Relaxed point defects in CaSc2O4 (Pnma)

Each is one defect in a periodic cell, named by the atoms that it adds and removes. Nearby atoms may have rearranged, and its site needn't be the most stable one. Unless it was free, the lattice is the bulk crystal's, which may come from another functional.

One O vacancy (Ca16O63Sc32, charge +2), loosely relaxed in r2SCAN+rVV10:
111
Lattice="-9.4004 -6.2625 0 9.4004 -6.2625 0 0 -6.2625 11.0674" pbc="T T T"
O 1.177 -10.168 0.246
O -8.223 -7.055 0.246
O 1.155 -7.04 0.27
O 1.155 -3.921 0.27
O 3.957 -7.06 0.846
O 3.957 -3.899 0.846
O 4.022 -10.286 0.908
O -5.378 -6.936 0.907
Sc -3.845 -5.479 1.008
Sc -0.758 -10.176 1.184
Sc -0.743 -7.051 1.209
Sc 8.641 -7.048 1.184
Sc 5.389 -5.481 1.226
Sc -0.743 -3.91 1.209
Sc -4.024 -8.609 1.255
Sc 5.376 -8.616 1.255
Ca 2.229 -11.743 1.587
Ca -7.092 -8.609 1.698
Ca 2.308 -8.616 1.698
Ca 2.303 -5.481 1.675
O -2.742 -10.167 1.923
O 6.657 -7.056 1.923
O -2.76 -7.007 1.982
O -2.76 -3.953 1.982
O -0.181 -11.743 2.381
O -0.192 -8.618 2.398
O -0.184 -5.481 2.422
O -0.192 -2.343 2.398
O -4.913 -8.594 3.146
O 4.488 -8.629 3.147
O 4.518 -5.479 3.123
O 2 -10.198 3.576
O 1.977 -7.056 3.616
O -7.4 -7.024 3.576
O 1.976 -3.905 3.616
Ca -2.375 -11.743 3.842
Ca -2.401 -8.611 3.852
Ca 6.999 -8.613 3.851
Ca -2.243 -5.479 3.855
Sc 0.698 -11.742 4.283
Sc -5.436 -10.21 4.325
Sc -8.733 -8.611 4.292
Sc 0.666 -8.61 4.292
Sc 3.967 -7.011 4.323
Sc 0.742 -5.481 4.315
Sc 3.874 -10.039 4.466
Sc -5.527 -7.188 4.47
O -0.734 -13.303 4.678
O -0.734 -10.183 4.679
O -0.724 -7.053 4.699
O -0.723 -3.909 4.698
O 5.829 -10.204 5.204
O -3.57 -7.018 5.202
O -3.534 -10.172 5.279
O 5.867 -7.052 5.28
O 3.526 -11.743 5.673
O -5.878 -11.744 5.765
O -5.893 -8.611 5.793
O 3.509 -8.613 5.792
O 0.759 -14.863 6.381
O 0.763 -11.743 6.378
O 0.761 -8.624 6.381
O 0.766 -5.482 6.394
Sc -3.952 -11.742 6.72
Sc 5.452 -11.743 6.685
Sc -3.931 -8.618 6.74
Sc 5.473 -8.603 6.742
Sc -0.67 -13.304 6.755
Sc -0.67 -10.185 6.755
Sc 8.743 -10.178 6.778
Sc -0.657 -7.05 6.779
Ca -7.008 -10.179 7.229
Ca 2.393 -7.043 7.23
Ca 2.358 -13.303 7.284
Ca 2.357 -10.183 7.285
O -1.966 -14.88 7.437
O -1.967 -11.744 7.432
O 7.431 -11.745 7.415
O -1.968 -8.609 7.436
O -4.543 -13.321 7.914
O 4.873 -13.3 7.9
O -4.543 -10.164 7.914
O 4.872 -10.184 7.9
O 0.18 -16.432 8.678
O 0.181 -13.302 8.678
O 0.18 -10.186 8.679
O 0.18 -7.055 8.678
O 2.734 -14.87 9.163
O -6.665 -11.742 9.161
O 2.72 -11.742 9.167
O 2.733 -8.615 9.163
Ca -2.278 -13.323 9.347
Ca -2.279 -10.162 9.348
Ca 7.097 -10.179 9.376
Ca -2.304 -7.043 9.377
Sc -5.394 -13.321 9.823
Sc 4.033 -13.305 9.831
Sc -5.392 -10.162 9.822
Sc 4.032 -10.177 9.831
Sc 0.739 -14.87 9.892
Sc -8.67 -11.743 9.857
Sc 0.73 -11.744 9.901
Sc 0.738 -8.617 9.893
O -3.92 -11.744 10.111
O -3.964 -14.853 10.232
O 5.446 -11.742 10.214
O -3.964 -8.631 10.233
O -1.184 -14.867 10.822
O 8.22 -11.743 10.807
O -1.185 -8.619 10.822
O -1.241 -11.743 10.857

One O vacancy (Ca16O63Sc32, charge +1, atomic moments summing to 0.4 μB), loosely relaxed in r2SCAN+rVV10:
111
Lattice="-9.4004 -6.2625 0 9.4004 -6.2625 0 0 -6.2625 11.0674" pbc="T T T"
O 1.172 -10.172 0.251
O -8.229 -7.052 0.251
O 1.165 -7.043 0.265
O 1.165 -3.918 0.265
O 3.953 -7.053 0.845
O 3.953 -3.907 0.845
O 3.974 -10.225 0.876
O -5.426 -6.998 0.876
Sc -3.962 -5.48 1.149
Sc -0.756 -10.176 1.184
Sc -4.026 -8.612 1.245
Sc 5.373 -8.614 1.245
Sc -0.746 -7.048 1.196
Sc 8.644 -7.048 1.184
Sc 5.381 -5.481 1.231
Sc -0.746 -3.913 1.196
Ca 2.254 -11.744 1.634
Ca -7.096 -8.61 1.696
Ca 2.304 -8.616 1.696
Ca 2.304 -5.481 1.684
O -2.742 -10.173 1.919
O 6.658 -7.052 1.919
O -2.753 -7.025 1.948
O -2.752 -3.935 1.949
O -0.19 -11.743 2.388
O -0.195 -8.614 2.395
O -0.193 -5.48 2.41
O -0.195 -2.346 2.395
O -4.902 -8.6 3.14
O 4.498 -8.623 3.14
O 4.511 -5.48 3.129
O 1.98 -10.186 3.596
O -7.42 -7.035 3.596
O 1.969 -7.05 3.616
O 1.968 -3.91 3.617
Ca -2.384 -11.743 3.842
Ca -2.399 -8.61 3.845
Ca 7.002 -8.614 3.846
Ca -2.308 -5.481 3.848
Sc 0.687 -11.741 4.29
Sc -5.443 -10.192 4.332
Sc -8.73 -8.608 4.293
Sc 0.67 -8.612 4.294
Sc 3.958 -7.031 4.332
Sc 0.709 -5.48 4.306
Sc 3.921 -10.124 4.393
Sc -5.479 -7.099 4.392
O -0.742 -13.306 4.684
O -0.742 -10.18 4.684
O -0.734 -7.051 4.695
O -0.733 -3.911 4.694
O 5.858 -10.19 5.243
O -3.542 -7.034 5.243
O -3.532 -10.174 5.274
O 5.869 -7.049 5.275
O 3.527 -11.743 5.74
O -5.876 -11.743 5.774
O -5.876 -8.588 5.773
O 3.525 -8.634 5.773
O 0.759 -14.868 6.381
O 0.757 -11.744 6.38
O 0.759 -8.62 6.381
O 0.762 -5.481 6.389
Sc -3.95 -11.743 6.717
Sc 5.455 -11.743 6.701
Sc -3.939 -8.613 6.727
Sc 5.462 -8.611 6.727
Sc -0.672 -13.307 6.765
Sc -0.672 -10.183 6.765
Sc 8.738 -10.178 6.776
Sc -0.662 -7.05 6.776
Ca -7 -10.174 7.222
Ca 2.4 -7.049 7.222
Ca 2.381 -13.302 7.252
Ca 2.381 -10.184 7.253
O -1.964 -14.877 7.444
O -1.966 -11.744 7.443
O 7.439 -11.745 7.433
O -1.965 -8.612 7.444
O -4.529 -13.314 7.918
O 4.885 -13.305 7.913
O -4.528 -10.172 7.918
O 4.886 -10.181 7.914
O 0.186 -16.435 8.677
O 0.187 -13.305 8.676
O 0.186 -10.182 8.676
O 0.185 -7.051 8.677
O 2.737 -14.871 9.155
O -6.663 -11.741 9.154
O 2.731 -11.742 9.158
O 2.737 -8.612 9.155
Ca -2.29 -13.313 9.365
Ca -2.291 -10.171 9.365
Ca 7.097 -10.176 9.375
Ca -2.303 -7.045 9.375
Sc -5.384 -13.313 9.826
Sc 4.031 -13.305 9.828
Sc -5.384 -10.169 9.826
Sc 4.031 -10.176 9.828
Sc 0.746 -14.871 9.887
Sc -8.66 -11.743 9.868
Sc 0.741 -11.743 9.891
Sc 0.745 -8.615 9.887
O -3.958 -14.862 10.225
O -3.936 -11.743 10.193
O 5.449 -11.742 10.217
O -3.958 -8.623 10.225
O -1.179 -14.869 10.815
O -1.198 -11.743 10.83
O 8.223 -11.743 10.807
O -1.18 -8.617 10.815

One Sc vacancy (Ca16O64Sc31, charge -3), loosely relaxed in r2SCAN+rVV10:
111
Lattice="-9.4004 -6.2625 0 9.4004 -6.2625 0 0 -6.2625 11.0674" pbc="T T T"
O 1.159 -10.173 0.262
O -8.241 -7.05 0.261
O 1.164 -7.037 0.254
O 1.164 -3.924 0.254
O 3.95 -10.146 0.84
O -5.45 -7.076 0.84
O 3.952 -7.053 0.836
O 3.951 -3.908 0.836
Sc -0.767 -10.185 1.171
Sc -4.018 -8.608 1.232
Sc 5.381 -8.618 1.232
Sc -0.764 -7.047 1.173
Sc 8.634 -7.043 1.17
Sc -0.764 -3.917 1.173
Sc -4.131 -5.48 1.26
Sc 5.379 -5.481 1.29
Ca -7.09 -8.621 1.676
Ca 2.311 -8.604 1.676
Ca 2.295 -5.482 1.706
O -2.745 -10.176 1.892
O -2.755 -7.024 1.895
O 6.655 -7.05 1.892
O -2.754 -3.937 1.896
Ca 2.036 -11.744 2.053
O -0.277 -11.745 2.32
O -0.223 -8.605 2.368
O -0.213 -5.481 2.375
O -0.222 -2.358 2.368
O 4.413 -5.482 3.104
O -4.82 -8.626 3.155
O 4.58 -8.599 3.156
O -4.921 -5.48 3.164
O 2.078 -9.975 3.523
O -7.322 -7.25 3.523
O 1.957 -7.028 3.604
O 1.958 -3.934 3.603
Ca -2.433 -8.6 3.844
Ca 6.967 -8.625 3.845
Ca -2.384 -5.481 3.831
Ca -2.009 -11.744 3.886
Sc -5.459 -10.18 4.331
Sc 3.922 -10.162 4.349
Sc 0.652 -8.728 4.27
Sc -8.746 -8.497 4.269
Sc -5.477 -7.061 4.347
Sc 3.94 -7.044 4.331
Sc 0.678 -5.48 4.294
O -0.754 -7.019 4.685
O -0.753 -3.943 4.684
O -0.876 -13.504 4.755
O -0.878 -9.985 4.755
O -3.565 -10.184 5.284
O 5.885 -10.18 5.287
O -3.515 -7.046 5.287
O 5.835 -7.041 5.284
O -5.881 -11.743 5.789
O 3.556 -11.744 5.807
O -5.856 -8.611 5.807
O 3.544 -8.612 5.808
O 0.79 -14.877 6.386
O 0.79 -8.61 6.387
O 0.766 -5.48 6.383
O 0.747 -11.744 6.569
Sc -0.608 -13.271 6.737
Sc -3.94 -11.743 6.676
Sc 5.465 -11.744 6.702
Sc -0.609 -10.217 6.737
Sc 8.741 -10.159 6.745
Sc -3.932 -8.623 6.717
Sc 5.468 -8.603 6.717
Sc -0.659 -7.066 6.747
Ca 2.4 -13.288 7.2
Ca -6.998 -10.172 7.22
Ca 2.399 -10.197 7.199
Ca 2.402 -7.05 7.22
O -1.967 -11.745 7.426
O 7.456 -11.744 7.443
O -1.956 -14.888 7.47
O -1.956 -8.599 7.47
O -4.498 -13.305 7.933
O 4.911 -13.305 7.931
O -4.498 -10.181 7.934
O 4.911 -10.183 7.931
O 0.219 -16.447 8.668
O 0.15 -13.34 8.722
O 0.151 -10.147 8.722
O 0.219 -7.039 8.669
O -6.65 -11.742 9.137
O 2.744 -14.868 9.157
O 2.745 -11.742 9.155
O 2.745 -8.616 9.157
Ca -2.292 -13.31 9.343
Ca -2.292 -10.176 9.342
Ca 7.105 -10.18 9.349
Ca -2.295 -7.043 9.349
Sc -5.369 -13.304 9.833
Sc 4.041 -13.302 9.828
Sc -5.369 -10.178 9.833
Sc 4.041 -10.181 9.828
Sc 0.746 -14.882 9.885
Sc -8.622 -11.742 9.908
Sc 0.739 -11.743 9.855
Sc 0.747 -8.605 9.884
O -3.944 -14.877 10.209
O -3.962 -11.743 10.233
O 5.455 -11.742 10.239
O -3.944 -8.608 10.209
O -1.191 -14.874 10.79
O -1.174 -11.744 10.785
O 8.225 -11.744 10.753
O -1.19 -8.615 10.789

One Sc vacancy (Ca16O64Sc31, charge -2, atomic moments summing to 0.8 μB), relaxed in r2SCAN+rVV10:
111
Lattice="-9.4004 -6.2625 0 9.4004 -6.2625 0 0 -6.2625 11.0674" pbc="T T T"
O 1.163 -10.163 0.243
O -8.237 -7.062 0.242
O 1.168 -7.038 0.243
O 1.168 -3.924 0.242
O 3.945 -10.151 0.844
O -5.455 -7.072 0.844
O 3.953 -7.051 0.842
O 3.953 -3.909 0.842
Sc -0.762 -10.185 1.167
Sc -4.021 -8.606 1.24
Sc 5.379 -8.618 1.24
Sc -0.764 -7.047 1.174
Sc 8.638 -7.042 1.167
Sc -0.764 -3.917 1.174
Sc -4.129 -5.481 1.268
Sc 5.384 -5.481 1.286
Ca -7.09 -8.619 1.676
Ca 2.31 -8.607 1.676
Ca 2.308 -5.482 1.714
O -2.741 -10.175 1.894
O -2.752 -7.026 1.894
O 6.66 -7.05 1.894
O -2.751 -3.935 1.894
Ca 2.047 -11.744 2.046
O -0.273 -11.744 2.306
O -0.224 -8.604 2.37
O -0.204 -5.481 2.37
O -0.224 -2.359 2.37
O 4.432 -5.481 3.111
O -4.817 -8.625 3.163
O 4.583 -8.599 3.164
O -4.917 -5.48 3.172
O 2.076 -9.979 3.527
O -7.324 -7.246 3.526
O 1.961 -7.031 3.61
O 1.961 -3.932 3.61
Ca -2.423 -8.601 3.839
Ca 6.978 -8.625 3.839
Ca -2.391 -5.481 3.829
Ca -2.029 -11.744 3.869
Sc -5.453 -10.181 4.334
Sc 3.914 -10.162 4.347
Sc 0.667 -8.725 4.266
Sc -8.732 -8.5 4.266
Sc -5.485 -7.061 4.345
Sc 3.947 -7.043 4.334
Sc 0.676 -5.481 4.28
O -0.755 -7.023 4.685
O -0.754 -3.939 4.685
O -0.851 -13.468 4.764
O -0.852 -10.02 4.765
O -3.544 -10.18 5.29
O 5.877 -10.182 5.29
O -3.524 -7.042 5.29
O 5.856 -7.044 5.289
O -5.875 -11.743 5.793
O 3.519 -11.743 5.823
O -5.861 -8.62 5.815
O 3.539 -8.604 5.816
O 0.772 -14.877 6.387
O 0.772 -8.611 6.388
O 0.766 -5.481 6.376
O 0.75 -11.744 6.602
Sc -0.708 -13.357 6.739
Sc -3.944 -11.744 6.683
Sc 5.457 -11.743 6.708
Sc 8.743 -10.186 6.745
Sc -0.709 -10.132 6.739
Sc -3.947 -8.619 6.716
Sc 5.453 -8.605 6.716
Sc -0.657 -7.04 6.745
Ca 2.43 -13.331 7.23
Ca -7 -10.183 7.221
Ca 2.429 -10.155 7.232
Ca 2.401 -7.04 7.221
O -1.961 -11.744 7.429
O 7.449 -11.744 7.442
O -1.959 -14.893 7.468
O -1.959 -8.595 7.468
O -4.496 -13.305 7.936
O 4.901 -13.308 7.932
O -4.496 -10.181 7.936
O 4.901 -10.178 7.932
O 0.216 -16.445 8.662
O 0.2 -13.296 8.652
O 0.2 -10.191 8.652
O 0.216 -7.042 8.662
O -6.653 -11.742 9.133
O 2.745 -14.867 9.152
O 2.755 -11.742 9.156
O 2.745 -8.617 9.152
Ca -2.313 -13.299 9.363
Ca -2.312 -10.186 9.363
Ca 7.105 -10.179 9.351
Ca -2.296 -7.044 9.351
Sc -5.38 -13.305 9.837
Sc 4.045 -13.302 9.838
Sc -5.38 -10.178 9.837
Sc 4.044 -10.18 9.838
Sc 0.748 -14.88 9.871
Sc -8.626 -11.743 9.9
Sc 0.76 -11.744 9.878
Sc 0.748 -8.607 9.87
O -3.945 -14.874 10.215
O -3.967 -11.742 10.238
O 5.457 -11.742 10.238
O -3.945 -8.611 10.216
O 8.225 -11.744 10.749
O -1.181 -14.858 10.769
O -1.166 -11.744 10.777
O -1.18 -8.63 10.769

One interstitial O atom (Ca16O65Sc32, charge -2), loosely relaxed in r2SCAN+rVV10:
113
Lattice="-9.4004 -6.2625 0 9.4004 -6.2625 0 0 -6.2625 11.0674" pbc="T T T"
O 1.122 -7.046 0.245
O 1.221 -3.895 0.249
O 1.221 -10.197 0.251
O -2.817 -7.056 0.329
O -8.217 -7.045 0.262
O 3.953 -10.147 0.849
O -5.457 -7.047 0.834
O 3.932 -7.045 0.847
O 3.953 -3.941 0.849
Sc -0.723 -10.18 1.173
Sc 5.363 -8.641 1.236
Sc -3.913 -8.525 1.212
Sc -0.978 -7.048 1.179
Sc 8.661 -7.046 1.183
Sc -3.903 -5.578 1.216
Sc 5.362 -5.457 1.235
Sc -0.724 -3.911 1.174
Ca 2.381 -11.736 1.684
Ca -7.027 -8.617 1.685
Ca 2.272 -8.596 1.674
Ca 2.27 -5.495 1.673
O -2.716 -10.18 1.9
O 6.668 -7.045 1.913
O -2.713 -3.909 1.904
O -0.183 -11.751 2.399
O -0.207 -8.604 2.374
O -0.202 -5.486 2.372
O -0.179 -2.339 2.398
O -2.78 -7.037 2.541
O -4.949 -8.642 3.111
O 4.525 -8.604 3.148
O 4.525 -5.487 3.148
O -4.954 -5.447 3.112
O 1.957 -10.162 3.612
O -7.419 -7.044 3.62
O 1.965 -7.044 3.609
O 1.957 -3.926 3.612
Ca -2.39 -11.741 3.823
Ca 7.011 -8.606 3.823
Ca -2.379 -8.64 3.939
Ca -2.377 -5.445 3.944
Sc 0.694 -11.746 4.282
Sc -5.452 -10.175 4.334
Sc 3.948 -10.177 4.334
Sc -8.706 -8.604 4.284
Sc 0.663 -8.604 4.275
Sc -5.397 -7.044 4.3
Sc 3.955 -7.045 4.347
Sc 0.665 -5.484 4.274
O -0.745 -13.308 4.679
O -0.727 -10.195 4.698
O -0.723 -7.044 4.724
O -0.726 -3.894 4.698
O -3.538 -10.192 5.279
O 5.862 -10.159 5.279
O -3.538 -7.045 5.339
O 5.883 -7.045 5.268
O -5.871 -11.753 5.789
O 3.528 -11.743 5.774
O -5.872 -8.61 5.773
O 3.528 -8.599 5.791
O 0.762 -14.861 6.372
O 0.762 -11.755 6.37
O 0.768 -8.611 6.367
O 0.768 -5.481 6.366
Sc -3.952 -11.732 6.717
Sc 5.436 -11.747 6.727
Sc -3.964 -8.607 6.727
Sc 5.448 -8.623 6.718
Sc -0.67 -13.308 6.757
Sc -0.644 -10.178 6.781
Sc 8.757 -10.179 6.782
Sc -0.651 -7.048 6.784
Ca 2.406 -13.308 7.206
Ca -6.988 -10.177 7.228
Ca 2.411 -10.176 7.228
Ca 2.408 -7.044 7.239
O -1.951 -14.893 7.421
O -1.952 -11.725 7.421
O 7.447 -11.74 7.44
O -1.954 -8.616 7.441
O -4.485 -13.308 7.91
O 4.891 -13.308 7.933
O -4.557 -10.162 7.889
O 4.84 -10.193 7.887
O 0.258 -16.457 8.643
O 0.252 -10.16 8.645
O 0.175 -13.308 8.66
O 0.208 -7.045 8.67
O 2.738 -14.852 9.122
O -6.658 -11.764 9.139
O 2.734 -11.77 9.12
O 2.74 -8.591 9.137
Ca -2.283 -13.308 9.327
Ca -2.317 -10.161 9.375
Ca 7.082 -10.191 9.375
Ca -2.298 -7.045 9.382
Sc -5.305 -13.311 9.823
Sc 4.022 -13.31 9.829
Sc -5.397 -10.174 9.847
Sc 3.995 -10.188 9.845
Sc 0.752 -14.868 9.878
Sc -8.624 -11.748 9.885
Sc 0.751 -11.748 9.879
Sc 0.775 -8.605 9.885
O -4.023 -15.012 10.118
O -4.015 -11.613 10.122
O 5.454 -11.763 10.215
O -3.945 -8.593 10.216
O -1.092 -15.027 10.746
O -1.098 -11.594 10.75
O 8.245 -11.763 10.797
O -1.156 -8.59 10.797

One interstitial Ca atom (Ca17O64Sc32, charge +2), loosely relaxed in r2SCAN+rVV10:
113
Lattice="-9.4004 -6.2625 0 9.4004 -6.2625 0 0 -6.2625 11.0674" pbc="T T T"
O -8.258 -7.08 0.236
O 1.143 -3.877 0.239
O 1.202 -10.183 0.271
O 1.203 -7.036 0.272
O -5.438 -7.026 0.827
O 3.964 -3.932 0.826
O 3.965 -10.187 0.852
O 3.966 -7.034 0.853
Sc -0.72 -10.185 1.22
Sc 5.384 -8.612 1.235
Sc -0.72 -7.037 1.219
Sc 8.652 -7.045 1.199
Sc -0.748 -3.913 1.199
Sc -3.971 -8.61 1.263
Sc -4.017 -5.472 1.274
Sc 5.384 -5.487 1.273
Ca 2.318 -11.737 1.698
Ca 2.325 -8.612 1.716
Ca 2.319 -5.484 1.698
O -2.725 -10.171 1.934
O -2.725 -7.05 1.933
O 6.67 -7.048 1.926
O -2.73 -3.912 1.926
Ca -7.142 -8.611 2.296
O -0.157 -11.77 2.404
O -0.158 -8.61 2.402
O -0.157 -5.451 2.404
O -0.169 -2.347 2.43
O 4.507 -8.611 3.126
O -4.895 -5.501 3.145
O 4.506 -5.457 3.145
O -4.937 -8.611 3.151
O 1.97 -10.183 3.628
O 1.971 -7.037 3.627
O 1.962 -13.306 3.793
Ca -2.371 -11.748 3.842
Ca 6.984 -8.612 3.818
Ca -2.372 -5.474 3.841
O 1.962 -3.914 3.793
Ca -2.372 -8.611 3.859
Sc 0.683 -11.728 4.322
Sc 3.959 -10.175 4.34
Sc 0.693 -8.609 4.302
Sc 3.96 -7.046 4.339
Sc 0.683 -5.491 4.322
Sc -5.402 -10.192 4.418
Sc -8.85 -8.61 4.443
Sc -5.402 -7.03 4.419
O -0.768 -13.306 4.734
O -0.744 -10.173 4.673
O -0.744 -7.047 4.672
O -0.768 -3.915 4.732
O 5.886 -10.18 5.245
O 5.886 -7.044 5.245
O -3.485 -10.167 5.299
O -3.485 -7.055 5.299
O -5.839 -11.744 5.804
O 3.56 -11.739 5.804
O -5.827 -8.61 5.843
O 3.547 -8.61 5.771
O 0.748 -11.737 6.391
O 0.723 -8.609 6.393
O 0.747 -5.481 6.391
O 0.753 -14.872 6.453
Sc 5.49 -11.754 6.693
Sc -3.909 -11.732 6.692
Sc -0.711 -10.183 6.737
Sc 5.51 -8.612 6.652
Sc -0.711 -7.036 6.736
Sc -0.667 -13.292 6.817
Sc 8.732 -10.19 6.814
Sc -3.941 -8.611 6.775
Ca 2.413 -13.295 7.225
Ca -6.988 -10.185 7.224
Ca 2.383 -10.17 7.177
Ca 2.382 -7.047 7.175
O -1.941 -14.872 7.472
O -1.957 -11.75 7.454
O 7.443 -11.732 7.453
O -1.947 -8.61 7.492
O -4.428 -13.314 7.867
O 4.969 -10.171 7.866
O 4.915 -13.285 7.953
O -4.484 -10.2 7.953
O 0.122 -10.253 8.647
O 0.12 -6.965 8.647
O 0.185 -16.436 8.717
O 0.187 -13.307 8.718
O 2.671 -8.608 8.929
O 2.743 -14.873 9.156
O -6.63 -11.747 9.151
O 2.77 -11.735 9.152
Ca -2.194 -13.32 9.398
Ca -2.345 -10.205 9.363
Ca 7.207 -10.162 9.398
Ca -2.344 -7.015 9.363
Sc -5.168 -13.15 9.663
Sc 4.233 -10.335 9.664
Sc 0.451 -8.608 9.658
Sc 4.009 -13.344 9.849
Sc -5.39 -10.141 9.848
Sc 0.769 -14.871 9.913
Sc -8.631 -11.733 9.901
Sc 0.769 -11.747 9.902
O -3.995 -14.874 10.22
O 5.505 -11.765 10.228
O -3.895 -11.721 10.229
O -3.974 -8.611 10.22
O -1.16 -14.873 10.842
O -1.146 -11.747 10.835
O 8.254 -11.735 10.835
O -1.232 -8.61 10.79
Ca 2.7 -8.61 11.01

One interstitial Sc atom (Ca16O64Sc33, charge +3), loosely relaxed in r2SCAN+rVV10:
113
Lattice="-9.4004 -6.2625 0 9.4004 -6.2625 0 0 -6.2625 11.0674" pbc="T T T"
Sc -2.614 -7.046 0.039
O 1.122 -10.163 0.241
O -8.266 -7.045 0.229
O 1.122 -3.927 0.241
O 1.276 -7.045 0.28
O 3.895 -10.17 0.825
O 3.894 -3.919 0.824
O -5.467 -7.045 0.875
O 3.99 -7.045 0.856
Sc -0.779 -10.19 1.189
Sc 5.404 -8.577 1.227
Sc 8.621 -7.047 1.16
Sc 5.403 -5.514 1.229
Sc -0.779 -3.902 1.19
Sc -4.259 -8.762 1.425
Sc -0.359 -7.045 1.431
Sc -4.259 -5.33 1.427
Ca 2.173 -11.76 1.666
Ca 2.371 -8.652 1.719
Ca -7.228 -8.593 1.666
Ca 2.371 -5.44 1.719
O -2.775 -10.158 1.921
O 6.656 -7.045 1.922
O -2.775 -3.933 1.921
O -2.699 -7.045 1.954
O -0.194 -11.74 2.355
O -0.143 -8.699 2.439
O -0.142 -5.391 2.439
O -0.194 -2.351 2.355
O 4.482 -8.642 3.115
O 4.481 -5.448 3.116
O -4.912 -8.59 3.243
O -4.912 -5.499 3.244
O 1.965 -10.191 3.617
O -7.451 -7.045 3.605
O 1.939 -7.046 3.562
O 1.965 -3.9 3.617
Ca -2.407 -11.735 3.856
Ca -2.39 -8.613 3.895
Ca 6.994 -8.618 3.856
Ca -2.389 -5.479 3.896
Sc 0.672 -11.727 4.26
Sc -8.728 -8.625 4.259
Sc 0.712 -8.623 4.339
Sc 3.937 -7.045 4.29
Sc 0.713 -5.468 4.339
Sc -5.483 -10.179 4.385
Sc 3.917 -10.17 4.384
Sc -5.505 -7.045 4.443
O -0.745 -13.308 4.622
O -0.75 -10.173 4.682
O -0.728 -7.046 4.67
O -0.748 -3.919 4.682
O 5.82 -7.044 5.226
O -3.553 -10.17 5.278
O 5.847 -10.182 5.278
O -3.53 -7.045 5.318
O -5.915 -11.748 5.772
O 3.522 -11.734 5.848
O -5.879 -8.616 5.85
O 3.486 -8.603 5.773
O 0.778 -14.88 6.34
O 0.777 -11.735 6.341
O 0.744 -8.608 6.403
O 0.745 -5.482 6.404
Sc -0.531 -13.309 6.629
Sc -3.998 -11.727 6.645
Sc 5.403 -8.624 6.645
Sc 5.451 -11.743 6.747
Sc -0.684 -10.167 6.747
Sc 8.718 -10.187 6.748
Sc -3.95 -8.61 6.747
Sc -0.695 -7.046 6.768
Ca -7.033 -10.174 7.225
Ca 2.367 -10.177 7.225
Ca 2.375 -7.045 7.223
O -1.958 -14.87 7.266
Ca 2.426 -13.306 7.266
O -1.958 -11.746 7.266
O 7.437 -11.732 7.457
O -1.964 -8.621 7.457
O -4.465 -13.307 7.927
O 4.897 -13.307 7.961
O -4.465 -10.218 7.963
O 4.937 -10.134 7.963
O 0.188 -13.307 8.646
O 0.142 -16.398 8.684
Ca -2.272 -13.307 8.743
O 0.142 -10.217 8.684
O 0.169 -7.045 8.671
O 2.741 -14.886 9.159
O -6.659 -11.741 9.166
O 2.741 -11.728 9.158
O 2.741 -8.612 9.167
Ca -2.313 -10.173 9.365
Ca 7.089 -10.179 9.366
Ca -2.32 -7.044 9.354
Sc -5.428 -13.308 9.83
Sc -5.385 -10.157 9.797
Sc 4.017 -10.195 9.796
Sc 0.762 -14.868 9.874
Sc 4.027 -13.306 9.852
Sc -8.688 -11.731 9.856
Sc 0.763 -11.746 9.873
Sc 0.712 -8.62 9.856
O 5.438 -11.72 10.224
O -3.964 -8.632 10.222
O -3.858 -14.775 10.314
O -3.859 -11.841 10.316
O 8.19 -11.724 10.806
O -1.211 -8.631 10.805
O -1.169 -14.736 10.861
O -1.169 -11.879 10.859
